Relaxed surfaces of Ir6Pt2B8Br3 (P-1)

Miller indices refer to the conventional cell with roughly a = 7.9 Å, b = 7.9 Å, c = 11.9 Å, alpha = 99.5°, beta = 90.0°, gamma = 90.0°. A slab's termination, or an adsorbate's site, needn't be the most stable one. Unless it was free, the lattice is the bulk crystal's, which may come from another functional.

A (001) slab with H added as an adsorbate (16 B, 6 Br, 1 H, 12 Ir and 4 Pt atoms), relaxed in r2SCAN with the first 23 atoms held:
39
Lattice="7.7526 0 0 -0.0001 7.7853 0 0 0 23.3015" pbc="T T F"
Br 0.977 3.892 5.911
Br 4.809 3.906 5.914
Br 4.788 0.013 5.972
B 4.817 0.013 7.912
B 0.971 3.905 7.865
B 4.816 3.905 7.87
B 0.961 0.012 8.375
Ir 2.893 3.906 8.829
Ir 6.768 3.906 8.78
Pt 2.918 0.013 8.949
Pt 6.742 0.013 8.912
Ir 4.824 1.948 8.861
Ir 0.959 1.97 8.913
Ir 0.959 5.84 8.914
Ir 4.823 5.863 8.86
B 2.917 2.082 9.815
B 6.742 2.083 9.752
B 2.917 5.728 9.815
B 6.742 5.729 9.751
B 1 1.836 11.049
B 4.826 1.836 10.987
B 4.826 5.975 10.986
B 1.001 5.975 11.05
Pt 4.848 3.906 11.837
Ir 2.92 1.97 11.933
Ir 6.783 1.972 11.876
Pt 0.978 3.906 11.872
Ir 2.92 5.842 11.933
Ir 6.783 5.84 11.876
Ir 0.98 0.013 12.011
Ir 4.847 0.013 11.962
B 2.926 3.906 12.842
B 6.776 3.906 12.816
B 2.929 0.013 12.92
B 6.775 0.013 12.874
H 6.759 3.906 14.02
Br 6.772 0.015 14.836
Br 2.947 3.908 14.789
Br 2.932 0.013 14.875

A (001) slab with S added as an adsorbate (16 B, 6 Br, 12 Ir, 4 Pt and 1 S atoms), relaxed in r2SCAN with the first 23 atoms held:
39
Lattice="7.7526 0 0 -0.0001 7.7853 0 0 0 23.3015" pbc="T T F"
Br 0.977 3.892 5.911
Br 4.809 3.906 5.914
Br 4.788 0.013 5.972
B 4.817 0.013 7.912
B 0.971 3.905 7.865
B 4.816 3.905 7.87
B 0.961 0.012 8.375
Ir 2.893 3.906 8.829
Ir 6.768 3.906 8.78
Pt 2.918 0.013 8.949
Pt 6.742 0.013 8.912
Ir 4.824 1.948 8.861
Ir 0.959 1.97 8.913
Ir 0.959 5.84 8.914
Ir 4.823 5.863 8.86
B 2.917 2.082 9.815
B 6.742 2.083 9.752
B 2.917 5.728 9.815
B 6.742 5.729 9.751
B 1 1.836 11.049
B 4.826 1.836 10.987
B 4.826 5.975 10.986
B 1.001 5.975 11.05
Pt 0.98 3.922 11.843
Pt 4.85 3.92 11.804
Ir 2.921 1.979 11.929
Ir 2.92 5.848 11.932
Ir 6.785 5.863 11.895
Ir 0.985 0.019 12.026
Ir 4.842 0.017 11.971
Ir 6.782 1.962 11.976
B 2.933 3.916 12.82
B 6.772 3.969 12.81
B 2.929 0.017 12.92
B 6.766 7.779 12.916
S 6.83 2.949 14.257
Br 2.953 3.906 14.763
Br 6.761 7.129 14.781
Br 2.925 0.054 14.876

A (001) slab (16 B, 6 Br, 12 Ir and 4 Pt atoms), relaxed in r2SCAN with the first 23 atoms held:
38
Lattice="7.7526 0 0 -0.0001 7.7853 0 0 0 23.3015" pbc="T T F"
Br 0.977 3.892 5.911
Br 4.809 3.906 5.914
Br 4.788 0.013 5.972
B 4.817 0.013 7.912
B 0.971 3.905 7.865
B 4.816 3.905 7.87
B 0.961 0.012 8.375
Ir 2.893 3.906 8.829
Ir 6.768 3.906 8.78
Pt 2.918 0.013 8.949
Pt 6.742 0.013 8.912
Ir 4.824 1.948 8.861
Ir 0.959 1.97 8.913
Ir 0.959 5.84 8.914
Ir 4.823 5.863 8.86
B 2.917 2.082 9.815
B 6.742 2.083 9.752
B 2.917 5.728 9.815
B 6.742 5.729 9.751
B 1 1.836 11.049
B 4.826 1.836 10.987
B 4.826 5.975 10.986
B 1.001 5.975 11.05
Ir 6.784 1.948 11.889
Ir 2.919 1.971 11.941
Pt 1 3.906 11.894
Pt 4.824 3.906 11.856
Ir 2.919 5.841 11.941
Ir 6.784 5.864 11.889
Ir 0.974 0.013 12.023
Ir 4.85 0.013 11.974
B 6.781 3.907 12.427
B 2.927 0.014 12.931
B 6.772 0.014 12.938
B 2.926 3.906 12.89
Br 2.954 3.906 14.83
Br 2.933 0.014 14.888
Br 6.767 0.012 14.891

A (001) slab (16 B, 6 Br, 12 Ir and 4 Pt atoms), relaxed in HSE06+D4 with the first 23 atoms held:
38
Lattice="7.7526 0 0 -0.0001 7.7853 0 0 0 23.3015" pbc="T T F"
Br 0.977 3.892 5.911
Br 4.809 3.906 5.914
Br 4.788 0.013 5.972
B 4.817 0.013 7.912
B 0.971 3.905 7.865
B 4.816 3.905 7.87
B 0.961 0.012 8.375
Ir 2.893 3.906 8.829
Ir 6.768 3.906 8.78
Pt 2.918 0.013 8.949
Pt 6.742 0.013 8.912
Ir 4.824 1.948 8.861
Ir 0.959 1.97 8.913
Ir 0.959 5.84 8.914
Ir 4.823 5.863 8.86
B 2.917 2.082 9.815
B 6.742 2.083 9.752
B 2.917 5.728 9.815
B 6.742 5.729 9.751
B 1 1.836 11.049
B 4.826 1.836 10.987
B 4.826 5.975 10.986
B 1.001 5.975 11.05
Pt 0.997 3.906 11.827
Pt 4.827 3.906 11.787
Ir 4.851 0.013 11.927
Ir 6.784 1.949 11.858
Ir 2.918 1.972 11.911
Ir 2.919 5.84 11.911
Ir 6.784 5.863 11.858
Ir 0.974 0.013 11.978
B 6.781 3.906 12.354
B 2.927 3.906 12.813
B 2.928 0.013 12.866
B 6.771 0.013 12.874
Br 2.958 3.905 14.741
Br 2.935 0.013 14.808
Br 6.765 0.024 14.812

A (001) slab with H added as an adsorbate (16 B, 6 Br, 1 H, 12 Ir and 4 Pt atoms), relaxed in HSE06+D4 with the first 23 atoms held:
39
Lattice="7.7526 0 0 -0.0001 7.7853 0 0 0 23.3015" pbc="T T F"
Br 0.977 3.892 5.911
Br 4.809 3.906 5.914
Br 4.788 0.013 5.972
B 4.817 0.013 7.912
B 0.971 3.905 7.865
B 4.816 3.905 7.87
B 0.961 0.012 8.375
Ir 2.893 3.906 8.829
Ir 6.768 3.906 8.78
Pt 2.918 0.013 8.949
Pt 6.742 0.013 8.912
Ir 4.824 1.948 8.861
Ir 0.959 1.97 8.913
Ir 0.959 5.84 8.914
Ir 4.823 5.863 8.86
B 2.917 2.082 9.815
B 6.742 2.083 9.752
B 2.917 5.728 9.815
B 6.742 5.729 9.751
B 1 1.836 11.049
B 4.826 1.836 10.987
B 4.826 5.975 10.986
B 1.001 5.975 11.05
Ir 6.784 1.973 11.847
Pt 0.978 3.906 11.816
Pt 4.848 3.906 11.779
Ir 6.784 5.839 11.846
Ir 4.847 0.013 11.918
Ir 2.919 1.971 11.902
Ir 2.919 5.84 11.902
Ir 0.979 0.013 11.968
B 6.776 3.906 12.747
B 2.929 0.013 12.85
B 6.773 0.013 12.805
B 2.927 3.906 12.77
H 6.76 3.906 13.951
Br 2.951 3.906 14.704
Br 2.934 0.014 14.791
Br 6.77 0.014 14.753

A (001) slab with S added as an adsorbate (16 B, 6 Br, 12 Ir, 4 Pt and 1 S atoms), relaxed in HSE06+D4 with the first 23 atoms held:
39
Lattice="7.7526 0 0 -0.0001 7.7853 0 0 0 23.3015" pbc="T T F"
Br 0.977 3.892 5.911
Br 4.809 3.906 5.914
Br 4.788 0.013 5.972
B 4.817 0.013 7.912
B 0.971 3.905 7.865
B 4.816 3.905 7.87
B 0.961 0.012 8.375
Ir 2.893 3.906 8.829
Ir 6.768 3.906 8.78
Pt 2.918 0.013 8.949
Pt 6.742 0.013 8.912
Ir 4.824 1.948 8.861
Ir 0.959 1.97 8.913
Ir 0.959 5.84 8.914
Ir 4.823 5.863 8.86
B 2.917 2.082 9.815
B 6.742 2.083 9.752
B 2.917 5.728 9.815
B 6.742 5.729 9.751
B 1 1.836 11.049
B 4.826 1.836 10.987
B 4.826 5.975 10.986
B 1.001 5.975 11.05
Pt 4.858 3.892 11.718
Pt 0.978 3.89 11.778
Ir 4.846 0.007 11.913
Ir 6.786 1.945 11.874
Ir 2.921 1.962 11.909
Ir 2.923 5.832 11.9
Ir 6.781 5.855 11.943
Ir 0.986 0.006 11.979
B 6.755 3.844 12.742
B 2.945 3.9 12.737
B 2.938 0.008 12.849
B 6.757 0.027 12.85
S 6.924 4.871 14.17
Br 6.752 0.776 14.666
Br 2.988 3.966 14.666
Br 2.909 0.017 14.792
